Relaxed surfaces of LiNi6Ga6 (P6/mmm)

Miller indices refer to the conventional cell with roughly a = 4.9 Å, c = 8.1 Å. A slab's termination, or an adsorbate's site, needn't be the most stable one. Unless it was free, the lattice is the bulk crystal's, which may come from another functional.

A (0001) slab (6 Ga, 1 Li and 6 Ni atoms), relaxed in RPBE with the first 6 atoms held:
13
Lattice="5.0211 0 0 -2.5105 4.3484 0 0 0 20.7255" pbc="T T F"
Ga 2.511 1.449 5.688
Ga 0 2.899 5.688
Ga 0 0 7.311
Ni 2.511 0 7.851
Ni -1.255 2.174 7.851
Ni 1.255 2.174 7.851
Li 0 0 9.936
Ga 2.511 1.449 9.893
Ga 0 2.899 9.893
Ni 2.511 0 11.867
Ni -1.255 2.174 11.867
Ni 1.255 2.174 11.867
Ga 0 0 12.503

A (0001) slab with CO added as an adsorbate (1 C, 6 Ga, 1 Li, 6 Ni and 1 O atoms), relaxed in RPBE with the first 6 atoms held:
15
Lattice="5.0211 0 0 -2.5105 4.3484 0 0 0 20.7255" pbc="T T F"
Ga 2.511 1.449 5.688
Ga 0 2.899 5.688
Ga 0 0 7.311
Ni 2.511 0 7.851
Ni -1.255 2.174 7.851
Ni 1.255 2.174 7.851
Li 5.02 0 9.856
Ga 2.51 1.449 9.878
Ga 0 2.899 9.885
Ni -1.254 2.175 11.969
Ni 1.253 2.175 11.968
Ni 0 4.347 11.969
Ga 2.51 4.348 12.416
C 2.51 1.449 13.292
O 2.51 1.449 14.484

A (0001) slab with CO added as an adsorbate (1 C, 6 Ga, 1 Li, 6 Ni and 1 O atoms), relaxed in RPBE with the first 6 atoms held:
15
Lattice="5.0211 0 0 -2.5105 4.3484 0 0 0 20.7255" pbc="T T F"
Ga 2.511 1.449 5.688
Ga 0 2.899 5.688
Ga 0 0 7.311
Ni 2.511 0 7.851
Ni -1.255 2.174 7.851
Ni 1.255 2.174 7.851
Li 0 0 9.842
Ga 2.51 1.412 9.894
Ga 0 2.937 9.894
Ni 1.255 2.174 11.829
Ni 3.765 2.174 11.829
Ni 2.51 0 12.134
Ga 5.02 0 12.355
C 2.507 0 13.901
O 2.505 0 15.063
